Relaxed structures: Pm-3m YPd3(110) on Fd-3m ZnAl2O4(110)

2 cells of YPd3(110) on 1 of ZnAl2O4(110), with [1-10] along [1-10]; the film is strained by −1.3% and −1.3% in the plane and +1.3% along its normal. The learned potential PET-MAD placed the film on the substrate, for up to three pairs of terminations. DFT then relaxed up to 6 Å on each side of the interface, with the rest of the substrate held and the rest of the film rigid, and the same atoms of each slab alone.

The interface (28 Al, 56 O, 24 Pd, 8 Y and 14 Zn atoms), relaxed in r2SCAN+rVV10:
130
Lattice="5.7 0 0 0 8.0611 0 0 0 46.08" pbc="T T F"
O 2.866 4.608 7.01
O 2.851 1.198 7.494
Al 2.853 3.015 7.541
Zn 2.852 5.989 8.319
Al 1.566 0.882 8.835
Al 4.135 0.881 8.84
O 1.526 2.832 8.768
O 4.173 2.827 8.775
O 1.37 7.19 8.765
O 4.332 7.191 8.767
Zn 5.697 3.913 8.9
O 0.002 0.923 9.826
Al 0.001 7.003 9.968
O 2.848 1.16 10.116
Al 2.848 3.041 10.235
O 2.85 4.896 10.273
O 0 5.151 10.274
Zn 0 1.968 11.539
Al 1.438 5.068 11.547
Al 4.261 5.068 11.547
O 1.558 3.135 11.58
O 4.139 3.135 11.581
O 1.243 6.94 11.552
O 4.456 6.94 11.552
Zn 2.85 7.971 11.618
O 2.85 4.924 12.817
O 0 5.153 12.817
Al 2.85 3.023 12.979
Al 0 7.053 12.979
O 0 0.893 13.141
O 2.85 1.122 13.141
Al 1.425 1.008 14.404
Al 4.275 1.008 14.404
O 1.587 2.908 14.404
O 4.113 2.908 14.404
Zn 0 4.03 14.404
Zn 2.85 6.046 14.404
O 1.263 7.168 14.404
O 4.437 7.168 14.404
O 0 0.893 15.667
O 2.85 1.122 15.667
Al 2.85 3.023 15.829
Al 0 7.053 15.829
O 2.85 4.924 15.991
O 0 5.153 15.991
Zn 2.85 0 17.254
Zn 0 2.015 17.254
O 1.587 3.137 17.254
O 4.113 3.137 17.254
Al 1.425 5.038 17.254
Al 4.275 5.038 17.254
O 1.263 6.939 17.254
O 4.437 6.939 17.254
O 2.85 4.924 18.517
O 0 5.153 18.517
Al 2.85 3.023 18.679
Al 0 7.053 18.679
O 0 0.893 18.841
O 2.85 1.122 18.841
Al 1.425 1.008 20.104
Al 4.275 1.008 20.104
O 1.587 2.908 20.104
O 4.113 2.908 20.104
Zn 0 4.03 20.104
Zn 2.85 6.046 20.104
O 1.263 7.168 20.104
O 4.437 7.168 20.104
O 0 0.893 21.367
O 2.85 1.122 21.367
Al 2.85 3.023 21.529
Al 0 7.053 21.529
O 2.85 4.924 21.691
O 0 5.153 21.691
O 1.575 3.141 22.916
O 4.124 3.142 22.931
Zn 2.846 7.98 22.883
Zn 5.699 2.018 22.958
Al 1.419 5.042 22.97
Al 4.275 5.042 22.966
O 1.24 6.929 22.963
O 4.448 6.926 22.954
O 2.851 4.921 24.222
Al 2.851 3.043 24.304
O 5.692 5.121 24.282
O 2.844 1.135 24.401
Al 5.671 7.003 24.462
O 5.66 0.913 24.597
Al 1.475 0.967 25.611
Al 4.153 0.929 25.682
O 1.557 2.861 25.658
O 1.301 7.229 25.73
O 4.339 7.212 25.73
O 4.137 2.832 25.759
Zn 2.83 6.031 25.907
Zn 0.027 4.157 26.014
O 2.752 1.099 26.997
Al 2.815 2.975 27.039
O 2.763 4.709 27.306
Pd 0.094 6.767 27.712
Pd 5.635 2.663 28.037
Y 1.813 0.594 29.026
Y 1.652 4.866 29.15
Pd 4.53 4.866 29.173
Pd 4.597 0.579 29.279
Pd 3.151 2.718 30.421
Pd 0.356 2.705 30.636
Pd 0.295 6.762 30.645
Pd 3.119 6.754 30.689
Pd 1.728 0.723 32.032
Y 4.566 0.732 32.101
Pd 1.731 4.711 32.066
Y 4.577 4.702 32.057
Pd 0.29 2.717 33.516
Pd 3.14 2.717 33.516
Pd 0.29 6.748 33.516
Pd 3.14 6.748 33.516
Y 1.721 0.702 34.943
Y 1.721 4.733 34.943
Pd 4.581 0.703 35.006
Pd 4.581 4.734 35.006
Pd 0.26 2.719 36.444
Pd 3.166 2.719 36.407
Pd 0.26 6.749 36.444
Pd 3.166 6.75 36.407
Pd 1.657 0.704 37.737
Pd 1.657 4.734 37.737
Y 4.556 0.703 37.994
Y 4.556 4.733 37.994
Pd 2.792 2.718 39.104
Pd 2.792 6.749 39.104

The strained slab of Pm-3m YPd3(110) alone (24 Pd and 8 Y atoms), relaxed in r2SCAN+rVV10:
32
Lattice="5.7 0 0 0 8.0611 0 0 0 25.6" pbc="T T F"
Pd 0.005 2.715 7.233
Pd 0.007 6.745 7.233
Y 1.729 0.7 8.364
Y 1.729 4.73 8.364
Pd 4.514 0.699 8.55
Pd 4.513 4.73 8.55
Pd 0.281 2.715 9.9
Pd 3.096 2.715 9.869
Pd 0.281 6.745 9.9
Pd 3.096 6.745 9.87
Pd 1.688 0.7 11.306
Pd 1.688 4.73 11.306
Y 4.535 0.699 11.387
Y 4.535 4.73 11.388
Pd 0.253 2.715 12.798
Pd 3.103 2.715 12.798
Pd 0.253 6.745 12.798
Pd 3.103 6.745 12.798
Y 1.683 0.699 14.224
Y 1.683 4.73 14.224
Pd 4.544 0.7 14.287
Pd 4.544 4.731 14.287
Pd 0.222 2.716 15.725
Pd 3.129 2.716 15.688
Pd 0.222 6.746 15.725
Pd 3.129 6.747 15.688
Pd 1.62 0.701 17.018
Pd 1.62 4.731 17.018
Y 4.518 0.7 17.275
Y 4.518 4.73 17.275
Pd 2.754 2.715 18.385
Pd 2.754 6.746 18.385

The interface (28 Al, 56 O, 24 Pd, 8 Y and 14 Zn atoms), relaxed in r2SCAN+rVV10:
130
Lattice="5.7 0 0 0 8.0611 0 0 0 44.8" pbc="T T F"
O 2.866 4.608 6.509
O 2.851 1.198 6.993
Al 2.853 3.015 7.04
Zn 2.852 5.989 7.818
Al 1.566 0.882 8.334
Al 4.135 0.881 8.339
O 1.526 2.832 8.267
O 4.173 2.827 8.274
O 1.37 7.19 8.264
O 4.332 7.191 8.266
Zn 5.697 3.913 8.399
O 0.002 0.923 9.325
Al 0.001 7.003 9.467
O 2.848 1.16 9.615
Al 2.848 3.041 9.734
O 2.85 4.896 9.771
O 0 5.151 9.773
Zn 0 1.968 11.037
Al 1.438 5.068 11.046
Al 4.261 5.068 11.046
O 1.558 3.135 11.079
O 4.139 3.135 11.079
O 1.243 6.94 11.051
O 4.456 6.94 11.051
Zn 2.85 7.971 11.117
O 2.85 4.924 12.316
O 0 5.153 12.316
Al 2.85 3.023 12.478
Al 0 7.053 12.478
O 0 0.893 12.64
O 2.85 1.122 12.64
Al 1.425 1.008 13.903
Al 4.275 1.008 13.903
O 1.587 2.908 13.903
O 4.113 2.908 13.903
Zn 0 4.03 13.903
Zn 2.85 6.046 13.903
O 1.263 7.168 13.903
O 4.437 7.168 13.903
O 0 0.893 15.166
O 2.85 1.122 15.166
Al 2.85 3.023 15.328
Al 0 7.053 15.328
O 2.85 4.924 15.49
O 0 5.153 15.49
Zn 2.85 0 16.753
Zn 0 2.015 16.753
O 1.587 3.137 16.753
O 4.113 3.137 16.753
Al 1.425 5.038 16.753
Al 4.275 5.038 16.753
O 1.263 6.939 16.753
O 4.437 6.939 16.753
O 2.85 4.924 18.016
O 0 5.153 18.016
Al 2.85 3.023 18.178
Al 0 7.053 18.178
O 0 0.893 18.34
O 2.85 1.122 18.34
Al 1.425 1.008 19.603
Al 4.275 1.008 19.603
O 1.587 2.908 19.603
O 4.113 2.908 19.603
Zn 0 4.03 19.603
Zn 2.85 6.046 19.603
O 1.263 7.168 19.603
O 4.437 7.168 19.603
O 0 0.893 20.866
O 2.85 1.122 20.866
Al 2.85 3.023 21.028
Al 0 7.053 21.028
O 2.85 4.924 21.19
O 0 5.153 21.19
Zn 0.01 2.03 22.435
O 1.58 3.15 22.435
O 4.128 3.146 22.428
Zn 2.845 7.962 22.358
Al 1.421 5.042 22.465
Al 4.282 5.043 22.466
O 1.245 6.918 22.455
O 4.457 6.924 22.471
O 2.851 4.924 23.712
O 2.84 1.165 23.85
Al 2.859 3.064 23.823
O 0.001 5.11 23.799
Al 0.017 6.986 24.002
O 0.034 0.926 24.065
Al 4.197 0.963 25.022
Al 1.544 0.923 25.119
O 4.158 2.814 25.23
O 1.359 7.233 25.207
O 1.548 2.826 25.262
Zn 2.868 6.101 25.326
O 4.403 7.275 25.26
Zn 5.685 4.041 25.503
O 2.929 1.092 26.449
Al 2.772 2.978 26.608
O 3.154 4.723 26.619
Pd 1.194 4.766 28.151
Pd 1.146 0.601 28.288
Y 4.077 0.561 28.302
Y 4.202 4.927 28.439
Pd 2.69 2.735 29.43
Pd 5.511 2.718 29.563
Pd 2.639 6.765 29.778
Pd 5.546 6.792 29.828
Pd 4.081 0.77 31.149
Y 1.242 0.778 31.203
Y 1.231 4.688 31.182
Pd 4.083 4.711 31.21
Pd 2.672 2.735 32.62
Pd 5.506 2.732 32.63
Pd 2.676 6.765 32.621
Pd 5.518 6.767 32.641
Pd 1.241 0.719 34.067
Y 4.091 0.719 34.112
Pd 1.241 4.75 34.067
Y 4.091 4.749 34.112
Pd 2.656 2.735 35.512
Pd 5.53 2.736 35.511
Pd 2.656 6.766 35.512
Pd 5.53 6.766 35.511
Y 1.244 0.719 37.02
Pd 4.093 0.721 36.967
Y 1.244 4.75 37.02
Pd 4.093 4.751 36.967
Pd 2.708 2.733 38.312
Pd 5.473 2.735 38.307
Pd 2.708 6.764 38.312
Pd 5.473 6.766 38.307

The strained slab of Pm-3m YPd3(110) alone (24 Pd and 8 Y atoms), relaxed in r2SCAN+rVV10:
32
Lattice="5.7 0 0 0 8.0611 0 0 0 23.04" pbc="T T F"
Pd 1.263 0.697 6.579
Y 4.113 0.698 6.558
Pd 1.263 4.728 6.579
Y 4.113 4.729 6.558
Pd 2.693 2.713 7.856
Pd 5.532 2.713 7.856
Pd 2.693 6.743 7.856
Pd 5.532 6.743 7.856
Pd 4.112 0.698 9.347
Pd 4.112 4.728 9.347
Y 1.262 0.697 9.423
Y 1.262 4.728 9.423
Pd 2.697 2.712 10.825
Pd 5.526 2.712 10.825
Pd 2.697 6.743 10.825
Pd 5.526 6.743 10.825
Pd 1.26 0.697 12.268
Y 4.111 0.696 12.313
Pd 1.26 4.728 12.268
Y 4.111 4.727 12.313
Pd 2.675 2.713 13.713
Pd 5.55 2.714 13.712
Pd 2.675 6.744 13.713
Pd 5.55 6.744 13.712
Y 1.263 0.697 15.221
Pd 4.113 0.698 15.168
Y 1.263 4.727 15.221
Pd 4.113 4.729 15.168
Pd 2.728 2.711 16.512
Pd 5.492 2.713 16.508
Pd 2.728 6.742 16.512
Pd 5.492 6.744 16.508

The interface (28 Al, 56 O, 24 Pd, 8 Y and 14 Zn atoms), relaxed in r2SCAN+rVV10:
130
Lattice="5.7 0 0 0 8.0611 0 0 0 44.8" pbc="T T F"
O 2.866 4.608 6.689
O 2.851 1.198 7.173
Al 2.853 3.015 7.221
Zn 2.852 5.989 7.998
O 1.526 2.832 8.447
O 1.37 7.19 8.444
O 4.332 7.191 8.446
Al 1.566 0.882 8.514
Al 4.135 0.881 8.519
O 4.173 2.827 8.454
Zn 5.697 3.913 8.579
O 0.002 0.923 9.505
Al 0.001 7.003 9.647
O 2.848 1.16 9.795
Al 2.848 3.041 9.914
O 2.85 4.896 9.951
O 0 5.151 9.953
Zn 0 1.968 11.218
Al 1.438 5.068 11.226
Al 4.261 5.068 11.226
O 1.243 6.94 11.231
O 4.456 6.94 11.231
O 1.558 3.135 11.259
O 4.139 3.135 11.259
Zn 2.85 7.971 11.297
O 2.85 4.924 12.496
O 0 5.153 12.496
Al 2.85 3.023 12.658
Al 0 7.053 12.658
O 0 0.893 12.82
O 2.85 1.122 12.82
Al 1.425 1.008 14.083
Al 4.275 1.008 14.083
O 1.587 2.908 14.083
O 4.113 2.908 14.083
Zn 0 4.03 14.083
Zn 2.85 6.046 14.083
O 1.263 7.168 14.083
O 4.437 7.168 14.083
O 0 0.893 15.346
O 2.85 1.122 15.346
Al 2.85 3.023 15.508
Al 0 7.053 15.508
O 2.85 4.924 15.67
O 0 5.153 15.67
Zn 2.85 0 16.933
Zn 0 2.015 16.933
O 1.587 3.137 16.933
O 4.113 3.137 16.933
Al 1.425 5.038 16.933
Al 4.275 5.038 16.933
O 1.263 6.939 16.933
O 4.437 6.939 16.933
O 2.85 4.924 18.196
O 0 5.153 18.196
Al 2.85 3.023 18.358
Al 0 7.053 18.358
O 0 0.893 18.52
O 2.85 1.122 18.52
Al 1.425 1.008 19.783
Al 4.275 1.008 19.783
O 1.587 2.908 19.783
O 4.113 2.908 19.783
Zn 0 4.03 19.783
Zn 2.85 6.046 19.783
O 1.263 7.168 19.783
O 4.437 7.168 19.783
O 0 0.893 21.046
O 2.85 1.122 21.046
Al 2.85 3.023 21.208
Al 0 7.053 21.208
O 2.85 4.924 21.37
O 0 5.153 21.37
Zn 2.85 7.953 22.534
Zn 0 2.007 22.638
O 1.57 3.142 22.584
O 4.13 3.142 22.583
Al 1.415 5.044 22.654
Al 4.285 5.044 22.654
O 1.24 6.922 22.657
O 4.46 6.922 22.657
Al 2.85 3.038 23.929
O 2.85 4.918 23.901
O 2.85 1.131 24.038
O 0 5.104 24.001
Al 0.001 6.976 24.199
O 0.001 0.915 24.294
Al 1.534 0.947 25.292
Al 4.166 0.947 25.291
O 1.557 2.855 25.314
O 4.144 2.854 25.313
O 1.336 7.24 25.447
O 4.366 7.24 25.448
Zn 2.851 6.06 25.562
Zn 0 4.015 25.758
O 2.851 1.156 26.648
Al 2.851 3.039 26.589
O 2.855 4.821 27.047
Pd 1.359 7.577 27.996
Pd 4.362 7.576 27.993
Pd 1.27 3.595 28.271
Pd 4.447 3.597 28.261
Y 2.86 5.639 29.297
Pd 0.009 1.513 29.405
Y 2.86 1.455 29.356
Pd 0.01 5.721 29.51
Pd 1.444 7.629 30.901
Pd 4.277 7.63 30.901
Pd 1.465 3.584 30.957
Pd 4.26 3.584 30.952
Pd 2.861 1.559 32.339
Pd 2.862 5.614 32.342
Y 0.011 1.577 32.352
Y 0.011 5.601 32.378
Pd 1.435 3.588 33.804
Pd 4.288 3.587 33.806
Pd 1.435 7.618 33.804
Pd 4.288 7.617 33.806
Y 2.86 1.572 35.242
Y 2.86 5.602 35.242
Pd 0.011 1.572 35.3
Pd 0.011 5.603 35.3
Pd 1.421 3.588 36.77
Pd 4.301 3.59 36.774
Pd 1.421 7.618 36.77
Pd 4.301 7.62 36.774
Y 0.015 1.577 38.123
Pd 2.863 1.572 38.057
Y 0.015 5.607 38.123
Pd 2.863 5.603 38.057

The strained slab of Pm-3m YPd3(110) alone (24 Pd and 8 Y atoms), relaxed in r2SCAN+rVV10:
32
Lattice="5.7 0 0 0 8.0611 0 0 0 23.04" pbc="T T F"
Pd 1.395 3.624 6.531
Pd 4.325 3.624 6.531
Pd 1.395 7.655 6.531
Pd 4.325 7.654 6.531
Y 2.86 1.609 7.817
Y 2.86 5.639 7.818
Pd 0.01 1.609 7.856
Pd 0.01 5.639 7.857
Pd 1.441 3.624 9.314
Pd 4.279 3.624 9.314
Pd 1.441 7.655 9.314
Pd 4.279 7.655 9.314
Y 0.01 1.609 10.741
Y 0.01 5.639 10.741
Pd 2.86 1.609 10.756
Pd 2.86 5.639 10.757
Pd 1.434 3.624 12.197
Pd 4.287 3.624 12.199
Pd 1.434 7.655 12.197
Pd 4.287 7.654 12.199
Y 2.859 1.608 13.636
Y 2.859 5.639 13.636
Pd 0.01 1.609 13.694
Pd 0.01 5.64 13.694
Pd 1.42 3.624 15.163
Pd 4.3 3.626 15.167
Pd 1.42 7.655 15.163
Pd 4.3 7.657 15.167
Pd 2.861 1.609 16.45
Pd 2.861 5.64 16.45
Y 0.014 1.613 16.516
Y 0.014 5.644 16.516
